Relaxed surfaces of AgHg7Mg8Te16 (P-4)

Miller indices refer to the conventional cell with roughly a = 9.2 Å, c = 13.1 Å. A slab's termination, or an adsorbate's site, needn't be the most stable one. Unless it was free, the lattice is the bulk crystal's, which may come from another functional.

A (112) slab (2 Ag, 14 Hg, 16 Mg and 32 Te atoms), relaxed in RPBE with the first 32 atoms held:
64
Lattice="13.2622 0 0 0 18.8464 0 0 0 21.5819" pbc="T T F"
Mg 0 0.091 9.614
Mg 6.631 0.091 9.614
Te 1.604 2.446 9.613
Te 8.236 2.448 9.631
Mg 0.014 4.814 9.613
Mg 6.617 4.801 9.627
Ag 0 9.514 9.614
Hg 6.631 9.514 9.614
Te 1.696 11.811 9.615
Te 8.344 11.875 9.614
Hg 0.05 14.172 9.604
Hg 6.581 14.215 9.561
Te 1.659 16.62 9.578
Te 8.278 16.609 9.568
Te 8.293 7.117 9.651
Te 1.616 7.16 9.671
Te 11.6 4.861 11.929
Te 11.566 9.537 11.911
Te 5.026 0.13 11.972
Te 11.658 0.111 11.969
Hg 3.346 2.536 11.966
Hg 9.916 2.466 12.037
Te 5.015 4.881 11.972
Mg 3.316 7.169 11.959
Mg 9.947 7.192 11.982
Te 4.918 9.536 11.975
Mg 3.306 11.897 11.955
Mg 9.956 11.877 11.975
Te 4.972 14.212 12.009
Te 11.615 14.202 11.999
Hg 3.316 16.613 11.979
Hg 9.947 16.595 11.961
Te 5.205 4.804 7.143
Te 11.85 4.779 7.134
Te 5.172 9.55 7.097
Te 11.862 9.537 7.11
Te 5.138 14.22 7.061
Te 11.806 14.206 7.114
Te 5.212 0.014 7.155
Te 11.836 0.012 7.166
Hg 3.888 2.414 7.84
Hg 10.521 7.184 7.833
Hg 10.502 2.414 7.86
Hg 3.825 7.177 7.873
Mg 3.845 11.889 7.862
Mg 10.546 11.85 7.891
Mg 3.854 16.547 7.863
Mg 10.509 16.529 7.89
Mg 7.181 0.005 13.735
Mg 0.559 0.107 13.73
Hg 0.538 9.574 13.696
Hg 7.189 9.673 13.746
Mg 0.552 14.29 13.707
Mg 7.179 14.29 13.7
Ag 7.142 4.745 13.766
Hg 0.552 4.821 13.753
Te 8.305 7.168 14.309
Te 8.366 2.398 14.449
Te 1.892 7.209 14.444
Te 1.885 11.962 14.413
Te 1.883 2.435 14.492
Te 8.55 12.002 14.452
Te 1.85 16.615 14.489
Te 8.517 16.567 14.502

A (112) slab (2 Ag, 14 Hg, 16 Mg and 32 Te atoms), relaxed in RPBE with the first 32 atoms held:
64
Lattice="13.2622 0 0 0 18.8464 0 0 0 21.5819" pbc="T T F"
Te 5.172 9.55 5.847
Te 5.138 14.22 5.811
Te 5.212 0.014 5.905
Te 11.836 0.012 5.916
Te 5.205 4.804 5.893
Te 11.85 4.779 5.884
Te 11.862 9.537 5.86
Te 11.806 14.206 5.864
Hg 3.888 2.414 6.59
Hg 10.502 2.414 6.61
Hg 3.825 7.177 6.623
Hg 10.521 7.184 6.583
Mg 3.845 11.889 6.612
Mg 10.546 11.85 6.641
Mg 3.854 16.547 6.613
Mg 10.509 16.529 6.64
Hg 6.581 14.215 8.311
Te 1.659 16.62 8.328
Te 8.278 16.609 8.318
Mg 0 0.091 8.364
Mg 6.631 0.091 8.364
Te 1.604 2.446 8.363
Te 8.236 2.448 8.381
Mg 0.014 4.814 8.363
Mg 6.617 4.801 8.377
Te 8.293 7.117 8.401
Te 1.616 7.16 8.421
Ag 0 9.514 8.364
Hg 6.631 9.514 8.364
Te 1.696 11.811 8.365
Te 8.344 11.875 8.364
Hg 0.05 14.172 8.354
Te 11.474 9.501 10.608
Te 4.977 0.124 10.686
Te 11.61 0.115 10.685
Te 11.533 4.829 10.657
Te 4.96 4.887 10.709
Te 4.858 9.555 10.699
Te 4.909 14.225 10.715
Te 11.564 14.201 10.716
Mg 3.22 7.18 10.833
Mg 9.836 7.155 10.832
Mg 3.21 11.903 10.804
Mg 9.884 11.864 10.815
Hg 9.825 16.608 10.843
Hg 3.19 2.534 10.877
Hg 9.747 2.469 10.931
Hg 3.165 16.642 10.863
Hg 0.385 9.572 12.433
Mg 7.068 0.009 12.509
Mg 0.439 0.113 12.509
Hg 0.418 4.851 12.529
Hg 7.084 9.65 12.51
Mg 0.441 14.275 12.485
Mg 7.069 14.267 12.454
Ag 7.033 4.711 12.56
Te 8.187 7.146 13.13
Te 1.757 11.942 13.221
Te 8.438 11.988 13.249
Te 1.738 2.447 13.341
Te 8.258 2.38 13.327
Te 1.762 7.225 13.27
Te 1.716 16.614 13.327
Te 8.384 16.556 13.323

A (112) slab with Cl added as an adsorbate (2 Ag, 1 Cl, 14 Hg, 16 Mg and 32 Te atoms), relaxed in RPBE with the first 32 atoms held:
65
Lattice="13.2622 0 0 0 18.8464 0 0 0 21.5819" pbc="T T F"
Te 5.172 9.55 5.847
Te 5.138 14.22 5.811
Te 5.212 0.014 5.905
Te 11.836 0.012 5.916
Te 5.205 4.804 5.893
Te 11.85 4.779 5.884
Te 11.862 9.537 5.86
Te 11.806 14.206 5.864
Hg 3.888 2.414 6.59
Hg 10.502 2.414 6.61
Hg 3.825 7.177 6.623
Hg 10.521 7.184 6.583
Mg 3.845 11.889 6.612
Mg 10.546 11.85 6.641
Mg 3.854 16.547 6.613
Mg 10.509 16.529 6.64
Hg 6.581 14.215 8.311
Te 1.659 16.62 8.328
Te 8.278 16.609 8.318
Mg 0 0.091 8.364
Mg 6.631 0.091 8.364
Te 1.604 2.446 8.363
Te 8.236 2.448 8.381
Mg 0.014 4.814 8.363
Mg 6.617 4.801 8.377
Te 8.293 7.117 8.401
Te 1.616 7.16 8.421
Ag 0 9.514 8.364
Hg 6.631 9.514 8.364
Te 1.696 11.811 8.365
Te 8.344 11.875 8.364
Hg 0.05 14.172 8.354
Te 4.771 4.776 10.555
Te 4.686 9.498 10.604
Te 5.031 0.07 10.734
Te 11.544 0.207 10.704
Te 11.758 4.878 10.657
Te 11.437 9.47 10.67
Te 11.531 14.248 10.719
Mg 9.949 7.04 10.777
Mg 9.946 11.873 10.782
Mg 3.136 11.959 10.782
Te 4.96 14.204 10.767
Hg 3.156 16.664 10.847
Hg 9.75 16.711 10.843
Hg 3.089 2.304 10.896
Hg 9.804 2.698 10.856
Mg 3.074 7.016 10.864
Ag 6.704 5.124 12.33
Hg 6.54 10.523 12.258
Mg 0.37 0.091 12.536
Hg 0.355 9.545 12.461
Mg 0.417 14.253 12.472
Mg 7.147 14.353 12.482
Hg 0.562 4.799 12.664
Mg 6.422 18.523 13.142
Te 1.746 11.93 13.225
Te 8.496 12.019 13.311
Te 1.688 16.595 13.304
Te 1.76 2.358 13.421
Te 8.763 3.542 13.449
Te 8.917 6.351 13.421
Te 1.786 7.244 13.364
Te 8.429 16.604 13.374
Cl 6.07 0.995 14.927

A (112) slab with Cl added as an adsorbate (2 Ag, 1 Cl, 14 Hg, 16 Mg and 32 Te atoms), relaxed in RPBE with the first 32 atoms held:
65
Lattice="13.2622 0 0 0 18.8464 0 0 0 21.5819" pbc="T T F"
Te 5.172 9.55 5.847
Te 5.138 14.22 5.811
Te 5.212 0.014 5.905
Te 11.836 0.012 5.916
Te 5.205 4.804 5.893
Te 11.85 4.779 5.884
Te 11.862 9.537 5.86
Te 11.806 14.206 5.864
Hg 3.888 2.414 6.59
Hg 10.502 2.414 6.61
Hg 3.825 7.177 6.623
Hg 10.521 7.184 6.583
Mg 3.845 11.889 6.612
Mg 10.546 11.85 6.641
Mg 3.854 16.547 6.613
Mg 10.509 16.529 6.64
Hg 6.581 14.215 8.311
Te 1.659 16.62 8.328
Te 8.278 16.609 8.318
Mg 0 0.091 8.364
Mg 6.631 0.091 8.364
Te 1.604 2.446 8.363
Te 8.236 2.448 8.381
Mg 0.014 4.814 8.363
Mg 6.617 4.801 8.377
Te 8.293 7.117 8.401
Te 1.616 7.16 8.421
Ag 0 9.514 8.364
Hg 6.631 9.514 8.364
Te 1.696 11.811 8.365
Te 8.344 11.875 8.364
Hg 0.05 14.172 8.354
Te 11.628 0.078 10.649
Te 4.645 4.795 10.603
Te 11.472 4.866 10.632
Te 4.741 9.46 10.646
Te 11.512 9.526 10.577
Te 4.938 14.165 10.74
Te 11.588 14.187 10.735
Te 5.069 0.076 10.772
Mg 9.828 7.255 10.85
Mg 3.167 11.894 10.783
Mg 9.939 11.852 10.791
Hg 9.855 16.593 10.839
Hg 2.999 2.205 10.917
Hg 9.713 2.495 10.913
Mg 2.993 7.117 10.873
Hg 3.176 16.599 10.851
Hg 6.77 10.183 12.301
Mg 0.379 0.015 12.535
Hg 0.305 4.773 12.539
Hg 0.329 9.603 12.478
Mg 0.468 14.236 12.502
Mg 7.106 14.209 12.468
Mg 7.222 18.794 12.585
Cl 8.518 7.653 12.727
Te 5.345 5.665 13.141
Te 1.617 7.171 13.329
Te 1.796 11.912 13.253
Te 8.535 11.952 13.314
Te 8.446 16.431 13.342
Te 1.751 16.569 13.337
Te 1.637 2.379 13.393
Te 8.949 1.878 13.56
Ag 7.037 3.693 13.571

A (112) slab with Cl added as an adsorbate (2 Ag, 1 Cl, 14 Hg, 16 Mg and 32 Te atoms), relaxed in RPBE with the first 32 atoms held:
65
Lattice="13.2622 0 0 0 18.8464 0 0 0 21.5819" pbc="T T F"
Te 5.172 9.55 5.847
Te 5.138 14.22 5.811
Te 5.212 0.014 5.905
Te 11.836 0.012 5.916
Te 5.205 4.804 5.893
Te 11.85 4.779 5.884
Te 11.862 9.537 5.86
Te 11.806 14.206 5.864
Hg 3.888 2.414 6.59
Hg 10.502 2.414 6.61
Hg 3.825 7.177 6.623
Hg 10.521 7.184 6.583
Mg 3.845 11.889 6.612
Mg 10.546 11.85 6.641
Mg 3.854 16.547 6.613
Mg 10.509 16.529 6.64
Hg 6.581 14.215 8.311
Te 1.659 16.62 8.328
Te 8.278 16.609 8.318
Mg 0 0.091 8.364
Mg 6.631 0.091 8.364
Te 1.604 2.446 8.363
Te 8.236 2.448 8.381
Mg 0.014 4.814 8.363
Mg 6.617 4.801 8.377
Te 8.293 7.117 8.401
Te 1.616 7.16 8.421
Ag 0 9.514 8.364
Hg 6.631 9.514 8.364
Te 1.696 11.811 8.365
Te 8.344 11.875 8.364
Hg 0.05 14.172 8.354
Te 11.34 4.78 10.499
Te 11.49 9.498 10.623
Te 4.906 9.551 10.739
Te 4.941 14.225 10.73
Te 11.587 14.153 10.726
Te 11.605 18.826 10.674
Mg 3.228 7.223 10.797
Mg 9.789 7.187 10.831
Mg 9.874 11.841 10.828
Mg 3.242 11.899 10.781
Te 5.241 18.724 10.831
Te 5.275 5.122 10.866
Hg 2.999 16.467 10.888
Hg 9.804 16.514 10.851
Hg 9.635 2.14 10.963
Hg 4.375 2.509 11.063
Te 1.503 2.473 11.237
Hg 0.004 5.713 12.141
Hg 0.37 9.753 12.428
Mg 7.089 14.229 12.502
Mg 0.43 14.266 12.534
Hg 7.149 9.529 12.555
Mg 0.353 0.11 12.657
Ag 7.337 4.71 12.734
Mg 7.328 18.825 12.691
Te 8.465 7.184 13.308
Te 1.807 7.335 13.294
Te 8.442 11.944 13.259
Te 1.849 11.991 13.252
Te 8.51 16.435 13.409
Te 1.711 16.6 13.378
Te 8.506 2.341 13.515
Cl 0.564 1.877 14.149

A (112) slab (2 Ag, 14 Hg, 16 Mg and 32 Te atoms), relaxed in RPBE with the first 32 atoms held:
64
Lattice="13.2622 0 0 0 18.8464 0 0 0 21.5819" pbc="T T F"
Te 5.172 9.55 5.847
Te 5.138 14.22 5.811
Te 5.212 0.014 5.905
Te 11.836 0.012 5.916
Te 5.205 4.804 5.893
Te 11.85 4.779 5.884
Te 11.862 9.537 5.86
Te 11.806 14.206 5.864
Hg 3.888 2.414 6.59
Hg 10.502 2.414 6.61
Hg 3.825 7.177 6.623
Hg 10.521 7.184 6.583
Mg 3.845 11.889 6.612
Mg 10.546 11.85 6.641
Mg 3.854 16.547 6.613
Mg 10.509 16.529 6.64
Hg 6.581 14.215 8.311
Te 1.659 16.62 8.328
Te 8.278 16.609 8.318
Mg 0 0.091 8.364
Mg 6.631 0.091 8.364
Te 1.604 2.446 8.363
Te 8.236 2.448 8.381
Mg 0.014 4.814 8.363
Mg 6.617 4.801 8.377
Te 8.293 7.117 8.401
Te 1.616 7.16 8.421
Ag 0 9.514 8.364
Hg 6.631 9.514 8.364
Te 1.696 11.811 8.365
Te 8.344 11.875 8.364
Hg 0.05 14.172 8.354
Te 4.784 4.803 10.562
Te 11.678 0.06 10.709
Te 5.001 0.179 10.701
Hg 10.031 2.472 10.692
Te 11.73 4.801 10.666
Te 4.745 9.547 10.665
Te 11.266 9.371 10.754
Mg 9.888 11.856 10.816
Mg 3.128 11.958 10.775
Te 11.538 14.208 10.754
Te 4.962 14.259 10.773
Hg 3.16 16.63 10.847
Hg 9.811 16.607 10.819
Hg 3.066 2.446 10.851
Mg 9.798 6.861 10.905
Mg 3.072 7.04 10.857
Hg 6.505 10.784 12.29
Mg 7.14 0.589 12.386
Ag 6.712 4.624 12.375
Hg 0.239 9.546 12.431
Mg 0.44 14.265 12.502
Mg 7.128 14.748 12.452
Mg 0.49 0.098 12.559
Hg 0.544 4.83 12.67
Te 1.71 11.901 13.204
Te 1.755 7.275 13.345
Te 8.427 12.366 13.307
Te 1.749 16.587 13.342
Te 8.4 17.078 13.3
Te 1.801 2.395 13.425
Te 8.841 2.796 13.371
Te 8.839 5.729 13.535
